Relaxed structures from a DFT study of Cu(P(CH3)3)(acac) adsorbed on Al-terminated θ-CuAl2(001)

They can include metastable forms and reference structures, such as a clean host or a free molecule. Learned potentials proposed many of the starting structures, and made any amorphous part.

A slab (Al80C8Cu31H16O2P), relaxed in rev-vdW-DF2 with the first 60 atoms held:
138
Lattice="13.5152 0 0 0 13.5152 0 0 0 25" pbc="T T F"
Al 2.275 0.068 6
Al 5.474 0.428 6
Al 13.447 2.275 6
Al 3.131 2.635 6
Al 7.681 2.771 6
Al 10.88 3.131 6
Al 5.338 4.978 6
Al 8.537 5.338 6
Al 13.087 5.474 6
Al 2.771 5.834 6
Al 10.744 7.681 6
Al 0.428 8.041 6
Al 4.978 8.177 6
Al 8.177 8.537 6
Al 2.635 10.384 6
Al 5.834 10.744 6
Al 10.384 10.88 6
Al 0.068 11.24 6
Al 8.041 13.087 6
Al 11.24 13.447 6
Cu 0 0 7.218
Cu 9.461 1.352 7.218
Cu 5.406 2.703 7.218
Cu 1.352 4.055 7.218
Cu 10.812 5.406 7.218
Cu 6.758 6.758 7.218
Cu 2.703 8.109 7.218
Cu 12.164 9.461 7.218
Cu 8.109 10.812 7.218
Cu 4.055 12.164 7.218
Al 3.987 0.924 8.435
Al 7.186 1.284 8.435
Al 11.736 1.419 8.435
Al 1.419 1.779 8.435
Al 9.393 3.627 8.435
Al 12.591 3.987 8.435
Al 3.627 4.122 8.435
Al 6.826 4.482 8.435
Al 1.284 6.33 8.435
Al 4.482 6.69 8.435
Al 9.033 6.826 8.435
Al 12.232 7.186 8.435
Al 6.69 9.033 8.435
Al 9.889 9.393 8.435
Al 0.924 9.529 8.435
Al 4.122 9.889 8.435
Al 12.096 11.736 8.435
Al 1.779 12.096 8.435
Al 6.33 12.232 8.435
Al 9.529 12.591 8.435
Cu 0 0 9.653
Cu 9.461 1.352 9.653
Cu 5.406 2.703 9.653
Cu 1.352 4.055 9.653
Cu 10.812 5.406 9.653
Cu 6.758 6.758 9.653
Cu 2.703 8.109 9.653
Cu 12.164 9.461 9.653
Cu 8.109 10.812 9.653
Cu 4.055 12.164 9.653
Al 2.84 5.799 10.738
Al 5.484 0.425 10.812
Al 13.4 2.299 10.794
Al 3.123 2.604 10.803
Al 7.713 2.805 10.806
Al 5.381 4.961 10.846
Al 8.559 5.328 10.824
Al 10.705 7.68 10.794
Al 0.426 8.023 10.826
Al 5.011 8.2 10.804
Al 8.179 8.528 10.818
Al 2.604 10.384 10.798
Al 5.836 10.745 10.823
Al 10.378 10.884 10.81
Al 0.078 11.221 10.806
Al 8.02 13.099 10.807
Al 11.23 13.4 10.772
Al 2.273 0.057 10.856
Al 10.865 3.16 10.882
Al 13.079 5.448 10.891
Cu 9.485 1.358 12.095
Cu 5.426 2.713 12.119
Cu 6.771 6.741 12.138
Cu 2.739 8.147 12.082
Cu 12.139 9.497 12.078
Cu 8.107 10.817 12.132
Cu 4.024 12.156 12.143
Cu 1.278 4.012 12.169
Cu 10.863 5.377 12.168
Cu 0.024 13.504 12.15
Al 11.811 1.511 12.944
Al 1.484 6.302 13.019
Al 4.461 6.6 13.031
Al 12.246 7.266 13.039
Al 4.021 0.927 13.126
Al 7.208 1.278 13.085
Al 1.538 1.735 13.071
Al 3.62 4.106 13.097
Al 7.011 4.427 13.074
Al 9.056 6.79 13.141
Al 6.682 9.024 13.11
Al 9.858 9.308 13.075
Al 4.206 9.873 13.057
Al 12.063 11.746 13.106
Al 1.685 11.795 13.055
Al 6.337 12.313 13.08
Al 9.588 12.581 13.052
Al 9.478 3.56 13.374
Al 0.798 9.238 13.369
Al 12.751 4.349 13.594
O 11.984 2.771 14.307
Cu 0.308 7.225 14.915
C 10.662 3.033 15.007
H 10.199 0.897 15.13
O 12.799 5.205 15.228
H 3.812 7.69 15.715
C 10.305 1.777 15.786
C 10.745 4.19 15.924
C 11.69 5.148 16.032
H 3.09 9.275 16.084
H 9.34 1.917 16.297
H 11.076 1.557 16.546
H 11.694 7.237 16.526
C 3.241 8.255 16.467
H 9.896 4.263 16.609
H 2.655 5.27 16.732
P 1.62 7.453 16.732
C 11.604 6.255 17.032
H 3.816 8.297 17.405
C 2.085 5.845 17.478
H 10.651 6.23 17.576
H 1.181 5.271 17.724
H 12.423 6.186 17.767
H 0.776 9.456 17.803
C 0.964 8.428 18.144
H 2.698 5.981 18.381
H 0.016 8.004 18.498
H 1.686 8.448 18.974

A slab (Al80C8Cu31H16O2P), relaxed in rev-vdW-DF2 with the first 60 atoms held:
138
Lattice="13.5152 0 0 0 13.5152 0 0 0 25" pbc="T T F"
Al 2.275 0.068 6
Al 5.474 0.428 6
Al 13.447 2.275 6
Al 3.131 2.635 6
Al 7.681 2.771 6
Al 10.88 3.131 6
Al 5.338 4.978 6
Al 8.537 5.338 6
Al 13.087 5.474 6
Al 2.771 5.834 6
Al 10.744 7.681 6
Al 0.428 8.041 6
Al 4.978 8.177 6
Al 8.177 8.537 6
Al 2.635 10.384 6
Al 5.834 10.744 6
Al 10.384 10.88 6
Al 0.068 11.24 6
Al 8.041 13.087 6
Al 11.24 13.447 6
Cu 0 0 7.218
Cu 9.461 1.352 7.218
Cu 5.406 2.703 7.218
Cu 1.352 4.055 7.218
Cu 10.812 5.406 7.218
Cu 6.758 6.758 7.218
Cu 2.703 8.109 7.218
Cu 12.164 9.461 7.218
Cu 8.109 10.812 7.218
Cu 4.055 12.164 7.218
Al 3.987 0.924 8.435
Al 7.186 1.284 8.435
Al 11.736 1.419 8.435
Al 1.419 1.779 8.435
Al 9.393 3.627 8.435
Al 12.591 3.987 8.435
Al 3.627 4.122 8.435
Al 6.826 4.482 8.435
Al 1.284 6.33 8.435
Al 4.482 6.69 8.435
Al 9.033 6.826 8.435
Al 12.232 7.186 8.435
Al 6.69 9.033 8.435
Al 9.889 9.393 8.435
Al 0.924 9.529 8.435
Al 4.122 9.889 8.435
Al 12.096 11.736 8.435
Al 1.779 12.096 8.435
Al 6.33 12.232 8.435
Al 9.529 12.591 8.435
Cu 0 0 9.653
Cu 9.461 1.352 9.653
Cu 5.406 2.703 9.653
Cu 1.352 4.055 9.653
Cu 10.812 5.406 9.653
Cu 6.758 6.758 9.653
Cu 2.703 8.109 9.653
Cu 12.164 9.461 9.653
Cu 8.109 10.812 9.653
Cu 4.055 12.164 9.653
Al 2.283 0.057 10.829
Al 5.468 0.419 10.822
Al 13.438 2.301 10.824
Al 3.112 2.614 10.82
Al 7.659 2.775 10.797
Al 10.91 3.137 10.816
Al 5.299 4.989 10.792
Al 8.511 5.323 10.775
Al 13.094 5.497 10.824
Al 2.77 5.843 10.831
Al 0.421 8.032 10.806
Al 5.003 8.189 10.786
Al 5.848 10.714 10.794
Al 10.378 10.868 10.801
Al 0.109 11.216 10.791
Al 8.001 13.101 10.783
Al 11.235 13.416 10.798
Al 10.714 7.719 10.898
Al 8.2 8.532 10.852
Al 2.654 10.37 10.872
Cu 0.018 0.015 12.115
Cu 9.472 1.392 12.121
Cu 5.371 2.687 12.116
Cu 1.357 4.069 12.126
Cu 10.787 5.469 12.086
Cu 6.772 6.74 12.078
Cu 2.745 8.123 12.141
Cu 12.132 9.474 12.138
Cu 8.118 10.799 12.106
Cu 4.064 12.106 12.158
Al 9.211 3.662 13.021
Al 9.548 12.669 13.041
Al 3.916 0.903 13.087
Al 7.166 1.261 13.086
Al 11.788 1.52 13.054
Al 1.45 1.791 13.104
Al 3.654 4.216 13.07
Al 6.731 4.49 13.113
Al 1.204 6.376 13.068
Al 4.527 6.701 13.118
Al 0.914 9.497 13.121
Al 4.476 9.762 13.063
Al 12.123 11.803 13.07
Al 1.741 11.994 13.086
Al 6.357 12.281 13.055
Al 12.641 4.045 13.206
Al 12.255 7.248 13.224
Al 8.926 6.756 13.279
Al 7.01 8.865 13.329
Al 10.078 10.045 13.45
Cu 10.639 5.079 14.453
O 8.431 8.132 14.482
O 11.329 7.184 14.778
C 9.27 9.225 15.159
H 7.522 10.559 15.207
H 8.628 2.383 15.757
C 11.303 7.902 15.93
C 8.272 10.117 15.884
C 10.287 8.762 16.144
H 10.297 1.935 16.186
H 7.63 5.073 16.305
P 9.933 4.326 16.427
H 13.374 8.148 16.369
H 8.798 10.955 16.367
C 9.442 2.563 16.475
H 7.736 9.542 16.663
C 12.478 7.701 16.835
C 8.441 5.196 17.039
H 12.705 6.633 16.971
H 8.665 6.269 17.127
H 10.292 9.298 17.098
H 9.104 2.286 17.486
H 12.02 3.939 17.623
H 12.325 8.175 17.814
C 11.068 4.43 17.867
H 8.118 4.798 18.013
H 11.264 5.482 18.107
H 10.618 3.94 18.744
